Relaxed structures from a DFT study of Cu on Ti's site in Ti (P63/mmc)

They can include metastable forms and reference structures, such as a clean host or a free molecule. Learned potentials proposed many of the starting structures, and made any amorphous part.

A periodic cell (CuTi95), relaxed in PBEsol:
96
Lattice="11.6032 0 0 -5.8016 10.0487 0 0 0 13.7671" pbc="T T T"
Cu 0.003 1.675 1.142
Ti 2.871 1.724 1.143
Ti 5.806 1.681 1.142
Ti 8.739 1.723 1.142
Ti -1.472 4.134 1.142
Ti 1.478 4.136 1.142
Ti 4.355 4.189 1.142
Ti 7.256 4.189 1.142
Ti -2.9 6.698 1.143
Ti 0.003 6.674 1.143
Ti 2.909 6.699 1.143
Ti 5.805 6.7 1.142
Ti -4.405 9.216 1.142
Ti -1.47 9.226 1.142
Ti 1.475 9.225 1.143
Ti 4.413 9.22 1.143
Ti 4.345 0.839 3.427
Ti 7.267 0.84 3.427
Ti 1.427 0.851 3.401
Ti 10.182 0.856 3.403
Ti 0.005 3.321 3.402
Ti 5.805 3.357 3.438
Ti -1.443 5.851 3.427
Ti 1.45 5.854 3.427
Ti 4.36 5.86 3.439
Ti 7.249 5.86 3.438
Ti -2.904 8.384 3.428
Ti 0.002 8.374 3.416
Ti 2.91 8.385 3.426
Ti 2.923 3.362 3.46
Ti 8.687 3.361 3.459
Ti 5.805 8.353 3.46
Ti 0.005 1.677 5.669
Ti 2.895 1.667 5.726
Ti 5.805 1.677 5.722
Ti 8.716 1.667 5.727
Ti -1.434 4.183 5.726
Ti 1.442 4.186 5.727
Ti 4.355 4.188 5.738
Ti 7.255 4.189 5.737
Ti -2.897 6.7 5.721
Ti 0.003 6.704 5.726
Ti 2.905 6.702 5.721
Ti 5.805 6.7 5.738
Ti -4.345 9.225 5.727
Ti -1.443 9.211 5.727
Ti 1.45 9.21 5.725
Ti 4.352 9.226 5.726
Ti 1.448 0.842 8.025
Ti 4.356 0.839 8.025
Ti 7.254 0.837 8.025
Ti 10.164 0.843 8.026
Ti 0.004 3.344 8.025
Ti 2.9 3.347 8.026
Ti 5.806 3.345 8.025
Ti 8.71 3.349 8.026
Ti -1.447 5.864 8.025
Ti 1.455 5.865 8.026
Ti 4.35 5.866 8.025
Ti 7.261 5.866 8.025
Ti -2.896 8.374 8.026
Ti 0.004 8.375 8.025
Ti 2.904 8.376 8.026
Ti 5.805 8.38 8.026
Ti 2.895 1.666 10.326
Ti 5.805 1.677 10.331
Ti 8.716 1.666 10.325
Ti -1.434 4.183 10.325
Ti 1.441 4.185 10.326
Ti 4.355 4.188 10.314
Ti 7.254 4.189 10.314
Ti -2.898 6.699 10.33
Ti 0.003 6.704 10.326
Ti 2.905 6.701 10.331
Ti 5.805 6.699 10.314
Ti -4.345 9.225 10.325
Ti -1.443 9.21 10.326
Ti 1.449 9.209 10.326
Ti 4.351 9.226 10.326
Ti 0.005 1.676 10.381
Ti 4.344 0.839 12.624
Ti 7.266 0.838 12.624
Ti 10.183 0.856 12.649
Ti 2.924 3.362 12.593
Ti 5.805 3.358 12.612
Ti 8.685 3.361 12.591
Ti -1.443 5.852 12.624
Ti 1.449 5.854 12.624
Ti 4.36 5.859 12.612
Ti 7.25 5.86 12.613
Ti -2.904 8.383 12.623
Ti 0.003 8.374 12.635
Ti 2.91 8.386 12.625
Ti 5.804 8.353 12.592
Ti 1.428 0.853 12.65
Ti 0.004 3.321 12.65
